Relaxed structures: F-43m BN(110) on P-3m1 CaO2H2(0001)

5 cells of BN(110) on 4 of CaO2H2(0001), with [001] along [11-20]; the film is strained by −1.1% and −3.0% in the plane and +0.3% along its normal. The learned potential PET-MAD placed the film on the substrate, for up to three pairs of terminations. DFT then relaxed up to 6 Å on each side of the interface, with the rest of the substrate held and the rest of the film rigid, and the same atoms of each slab alone.

The interface (55 B, 16 Ca, 32 H, 55 N and 32 O atoms), relaxed in r2SCAN+rVV10:
190
Lattice="3.5726 0 0 0 12.3759 0 0 0 48" pbc="T T F"
H 1.794 1.021 7.423
H 0.008 4.114 7.423
H 1.794 7.208 7.423
H 0.008 10.303 7.423
O 1.79 1.023 8.381
O 0.004 4.117 8.381
O 1.79 7.21 8.381
O 0.004 10.305 8.381
Ca 1.792 3.085 9.514
Ca 0.005 6.179 9.514
Ca 1.792 9.273 9.514
Ca 0.005 12.367 9.514
O 0.005 2.055 10.665
O 1.792 5.149 10.665
O 0.005 8.243 10.665
O 1.792 11.337 10.665
H 0 2.052 11.626
H 1.786 5.146 11.626
H 0 8.24 11.626
H 1.786 11.334 11.626
H 1.784 1.031 12.206
H 3.571 4.125 12.206
H 1.784 7.219 12.206
H 3.571 10.313 12.206
O 1.786 1.031 13.167
O 0 4.125 13.167
O 1.786 7.219 13.167
O 0 10.313 13.167
Ca 0 0 14.316
Ca 1.786 3.094 14.316
Ca 0 6.188 14.316
Ca 1.786 9.282 14.316
O 0 2.063 15.465
O 1.786 5.157 15.465
O 0 8.251 15.465
O 1.786 11.345 15.465
H 0 2.063 16.433
H 1.786 5.157 16.433
H 0 8.251 16.433
H 1.786 11.345 16.433
H 1.786 1.031 16.93
H 0 4.125 16.93
H 1.786 7.219 16.93
H 0 10.313 16.93
O 1.786 1.031 17.897
O 0 4.125 17.897
O 1.786 7.219 17.897
O 0 10.313 17.897
Ca 0 0 19.046
Ca 1.786 3.094 19.046
Ca 0 6.188 19.046
Ca 1.786 9.282 19.046
O 0 2.063 20.195
O 1.786 5.157 20.195
O 0 8.251 20.195
O 1.786 11.345 20.195
H 0.005 2.046 21.159
H 1.776 5.144 21.158
H 0.015 8.257 21.158
H 1.762 11.362 21.158
H 1.792 7.278 21.659
H 3.531 10.328 21.685
H 1.76 1.179 21.758
H 3.531 4.007 21.827
O 1.77 7.268 22.622
O 3.549 10.341 22.649
O 1.738 1.12 22.72
O 3.532 4.088 22.787
Ca 3.517 0.034 23.791
Ca 3.548 6.228 23.755
Ca 1.774 9.308 23.789
Ca 1.75 3.121 24.006
O 1.787 5.258 24.925
O 1.751 11.372 24.889
O 3.535 8.271 24.971
O 3.495 2.027 25.134
H 1.485 5.519 25.798
H 1.457 11.269 25.799
H 0.378 1.762 25.946
H 0.344 8.319 25.856
N 1.494 1.15 27.731
N 1.499 3.627 27.737
N 1.499 6.104 27.743
N 1.492 8.586 27.729
N 1.49 11.055 27.744
B 2.189 2.391 27.924
B 2.183 4.86 27.946
B 2.177 7.346 27.944
B 2.181 9.819 27.948
B 2.179 12.294 27.948
B 0.562 1.156 28.975
N 3.261 2.39 28.992
B 0.562 3.628 28.969
N 3.259 4.869 28.999
B 0.56 6.106 28.979
N 3.256 7.343 28.998
B 0.56 8.578 28.977
N 3.258 9.815 29
B 0.556 11.054 28.98
N 3.257 12.293 28.999
N 1.456 1.154 30.305
B 2.351 2.392 30.311
N 1.452 3.625 30.305
B 2.347 4.861 30.319
N 1.455 6.101 30.305
B 2.345 7.34 30.318
N 1.454 8.582 30.304
B 2.348 9.818 30.32
N 1.452 11.054 30.304
B 2.347 12.292 30.32
B 0.572 1.152 31.583
N 3.247 2.39 31.583
B 0.572 3.628 31.583
N 3.247 4.865 31.583
B 0.572 6.103 31.583
N 3.247 7.341 31.583
B 0.572 8.578 31.583
N 3.247 9.816 31.583
B 0.572 11.053 31.583
N 3.247 12.291 31.583
N 1.461 1.153 32.863
B 2.359 2.39 32.863
N 1.461 3.628 32.863
B 2.359 4.865 32.863
N 1.461 6.103 32.863
B 2.359 7.34 32.863
N 1.461 8.578 32.863
B 2.359 9.816 32.863
N 1.461 11.053 32.863
B 2.359 12.291 32.863
B 0.572 1.152 34.143
N 3.247 2.39 34.143
B 0.572 3.628 34.143
N 3.247 4.865 34.143
B 0.572 6.103 34.143
N 3.247 7.341 34.143
B 0.572 8.578 34.143
N 3.247 9.816 34.143
B 0.572 11.053 34.143
N 3.247 12.291 34.143
N 1.461 1.153 35.423
B 2.359 2.39 35.423
N 1.461 3.628 35.423
B 2.359 4.865 35.423
N 1.461 6.103 35.423
B 2.359 7.34 35.423
N 1.461 8.578 35.423
B 2.359 9.816 35.423
N 1.461 11.053 35.423
B 2.359 12.291 35.423
B 0.572 1.152 36.703
N 3.247 2.39 36.703
B 0.572 3.628 36.703
N 3.247 4.865 36.703
B 0.572 6.103 36.703
N 3.247 7.341 36.703
B 0.572 8.578 36.703
N 3.247 9.816 36.703
B 0.572 11.053 36.703
N 3.247 12.291 36.703
N 1.459 1.153 37.977
B 2.356 2.391 37.958
N 1.459 3.628 37.977
B 2.356 4.866 37.958
N 1.459 6.103 37.977
B 2.356 7.341 37.958
N 1.459 8.579 37.977
B 2.356 9.816 37.958
N 1.459 11.054 37.977
B 2.356 12.291 37.958
B 0.568 1.154 39.299
N 3.263 2.391 39.28
B 0.568 3.629 39.299
N 3.263 4.866 39.28
B 0.568 6.104 39.299
N 3.263 7.341 39.28
B 0.568 8.579 39.299
N 3.263 9.817 39.28
B 0.568 11.054 39.299
N 3.263 12.292 39.28
B 2.17 2.391 40.319
B 2.17 4.867 40.319
B 2.17 7.342 40.319
B 2.17 9.817 40.319
B 2.17 12.292 40.319
N 1.499 1.154 40.552
N 1.499 3.629 40.552
N 1.499 6.104 40.552
N 1.499 8.579 40.552
N 1.499 11.055 40.552

The strained slab of F-43m BN(110) alone (55 B and 55 N atoms), relaxed in r2SCAN+rVV10:
110
Lattice="3.5726 0 0 0 12.3759 0 0 0 25.92" pbc="T T F"
N 1.467 1.164 6.548
N 1.468 3.64 6.548
N 1.467 6.115 6.549
N 1.466 8.59 6.549
N 1.466 11.065 6.549
B 2.145 2.402 6.768
B 2.145 4.878 6.769
B 2.145 7.353 6.769
B 2.145 9.828 6.769
B 2.145 12.302 6.769
B 0.528 1.164 7.789
N 3.226 2.402 7.816
B 0.529 3.64 7.789
N 3.226 4.877 7.817
B 0.528 6.115 7.791
N 3.226 7.352 7.817
B 0.527 8.59 7.79
N 3.225 9.827 7.817
B 0.527 11.065 7.79
N 3.226 12.303 7.817
N 1.424 1.163 9.122
B 2.319 2.401 9.134
N 1.425 3.64 9.121
B 2.318 4.878 9.136
N 1.425 6.115 9.123
B 2.319 7.353 9.136
N 1.425 8.59 9.122
B 2.319 9.828 9.136
N 1.425 11.065 9.122
B 2.318 12.302 9.136
B 0.541 1.164 10.399
N 3.216 2.402 10.4
B 0.541 3.639 10.399
N 3.216 4.877 10.4
B 0.541 6.115 10.399
N 3.216 7.352 10.4
B 0.541 8.59 10.399
N 3.216 9.828 10.4
B 0.541 11.065 10.399
N 3.216 12.303 10.4
N 1.43 1.164 11.68
B 2.328 2.402 11.68
N 1.43 3.64 11.68
B 2.328 4.877 11.68
N 1.43 6.115 11.68
B 2.328 7.352 11.68
N 1.43 8.59 11.68
B 2.328 9.827 11.68
N 1.43 11.065 11.68
B 2.328 12.303 11.68
B 0.541 1.164 12.96
N 3.216 2.402 12.96
B 0.541 3.639 12.96
N 3.216 4.877 12.96
B 0.541 6.115 12.96
N 3.216 7.352 12.96
B 0.541 8.59 12.96
N 3.216 9.828 12.96
B 0.541 11.065 12.96
N 3.216 12.303 12.96
N 1.43 1.164 14.24
B 2.328 2.402 14.24
N 1.43 3.64 14.24
B 2.328 4.877 14.24
N 1.43 6.115 14.24
B 2.328 7.352 14.24
N 1.43 8.59 14.24
B 2.328 9.827 14.24
N 1.43 11.065 14.24
B 2.328 12.303 14.24
B 0.541 1.164 15.52
N 3.216 2.402 15.52
B 0.541 3.639 15.52
N 3.216 4.877 15.52
B 0.541 6.115 15.52
N 3.216 7.352 15.52
B 0.541 8.59 15.52
N 3.216 9.828 15.52
B 0.541 11.065 15.52
N 3.216 12.303 15.52
N 1.428 1.165 16.794
B 2.325 2.403 16.775
N 1.428 3.64 16.794
B 2.325 4.878 16.775
N 1.428 6.115 16.794
B 2.325 7.353 16.775
N 1.428 8.591 16.794
B 2.325 9.828 16.775
N 1.428 11.066 16.794
B 2.325 12.303 16.775
B 0.536 1.165 18.116
N 3.232 2.403 18.096
B 0.536 3.641 18.116
N 3.232 4.878 18.096
B 0.536 6.116 18.116
N 3.232 7.353 18.096
B 0.536 8.591 18.116
N 3.232 9.829 18.096
B 0.536 11.066 18.116
N 3.232 12.304 18.096
B 2.139 2.403 19.136
B 2.139 4.878 19.136
B 2.139 7.354 19.136
B 2.139 9.829 19.136
B 2.139 12.304 19.136
N 1.468 1.166 19.369
N 1.468 3.641 19.369
N 1.468 6.116 19.369
N 1.468 8.591 19.369
N 1.468 11.066 19.369
